Relaxed structures: I4/mmm In(110) on P42/mnm SnO2(100)

4 cells of In(110) on 3 of SnO2(100), with [1-10] along [010]; the film is strained by +1.8% and +1.6% in the plane and −2.9% along its normal. The learned potential PET-MAD placed the film on the substrate, for up to three pairs of terminations. DFT then relaxed up to 6 Å on each side of the interface, with the rest of the substrate held and the rest of the film rigid, and the same atoms of each slab alone.

The interface (In20O48Sn24), relaxed in r2SCAN+rVV10:
92
Lattice="0 4.7519 0 -9.6145 0 0 0 0 43.2" pbc="T T F"
O -6.41 1.725 6.753
O -3.206 1.725 6.753
O -0.001 1.725 6.753
Sn -8.013 2.321 7.788
Sn -4.808 2.321 7.788
Sn -1.603 2.321 7.788
O -6.41 3.425 8.647
O -3.205 3.425 8.647
O 0 3.425 8.647
O -8.013 0.973 9.305
O -4.809 0.973 9.305
O -1.604 0.973 9.305
Sn -6.411 0.005 10.189
Sn -3.206 0.005 10.189
Sn -0.001 0.005 10.189
O -8.013 3.822 11.097
O -4.809 3.822 11.097
O -1.604 3.822 11.097
O -6.41 1.451 11.649
O -3.205 1.451 11.649
O 0 1.451 11.649
Sn -8.012 2.376 12.561
Sn -4.807 2.376 12.561
Sn -1.602 2.376 12.561
O -6.41 3.3 13.485
O -3.205 3.3 13.485
O 0 3.3 13.485
O -8.012 0.923 14.014
O -4.807 0.923 14.014
O -1.602 0.923 14.014
Sn -6.41 0 14.937
Sn -3.205 0 14.937
Sn 0 0 14.937
O -8.012 3.828 15.861
O -4.807 3.828 15.861
O -1.602 3.828 15.861
O -6.41 1.452 16.39
O -3.205 1.452 16.39
O 0 1.452 16.39
Sn -8.012 2.376 17.313
Sn -4.807 2.376 17.313
Sn -1.602 2.376 17.313
O -6.41 3.3 18.237
O -3.205 3.3 18.237
O 0 3.3 18.237
O -8.012 0.923 18.766
O -4.807 0.923 18.766
O -1.602 0.923 18.766
Sn -6.41 0 19.689
Sn -3.205 0 19.689
Sn 0 0 19.689
O -8.018 3.83 20.63
O -4.807 3.832 20.583
O -1.596 3.829 20.63
O -6.439 1.429 21.162
O -3.175 1.43 21.162
O 0 1.45 21.197
Sn -4.807 2.36 21.967
Sn -8.035 2.401 22.112
Sn -1.58 2.401 22.112
O -6.362 3.332 22.919
O -3.252 3.333 22.919
O 0 3.36 23.099
O -4.807 1.054 23.54
O -7.978 1.032 23.651
O -1.635 1.031 23.651
Sn -6.386 4.739 24.332
Sn -3.228 4.739 24.332
Sn 0.001 4.747 24.7
O -7.759 3.827 25.462
O -1.854 3.828 25.461
O -4.807 4.25 25.563
In -7.159 2.841 27.284
In -2.451 2.843 27.285
In -4.804 0.843 27.444
In 0.001 1.008 27.463
In -9.611 3.284 29.501
In -7.229 0.558 29.641
In -2.38 0.558 29.644
In -4.805 3.189 29.623
In -9.613 0.567 31.855
In -4.806 0.567 31.855
In -7.209 2.943 31.855
In -2.402 2.943 31.855
In -7.209 0.561 34.125
In -2.402 0.561 34.125
In -9.613 2.937 34.125
In -4.806 2.937 34.125
In -9.613 0.566 36.415
In -4.806 0.566 36.415
In -7.21 2.942 36.415
In -2.402 2.942 36.415

The strained slab of I4/mmm In(110) alone (In20), relaxed in r2SCAN+rVV10:
20
Lattice="0 4.7519 0 -9.6145 0 0 0 0 22.4" pbc="T T F"
In -4.809 0.793 6.668
In -0.001 0.793 6.668
In -7.212 3.169 6.668
In -2.405 3.169 6.668
In -7.212 0.79 8.99
In -2.404 0.79 8.99
In -4.808 3.166 8.99
In -0.001 3.166 8.99
In -4.807 0.79 11.2
In 0.001 0.79 11.2
In -7.21 3.166 11.2
In -2.403 3.166 11.2
In -7.21 0.784 13.469
In -2.403 0.784 13.469
In -4.807 3.16 13.469
In 0.001 3.16 13.469
In -4.807 0.788 15.759
In 0 0.788 15.759
In -7.21 3.164 15.759
In -2.403 3.164 15.759
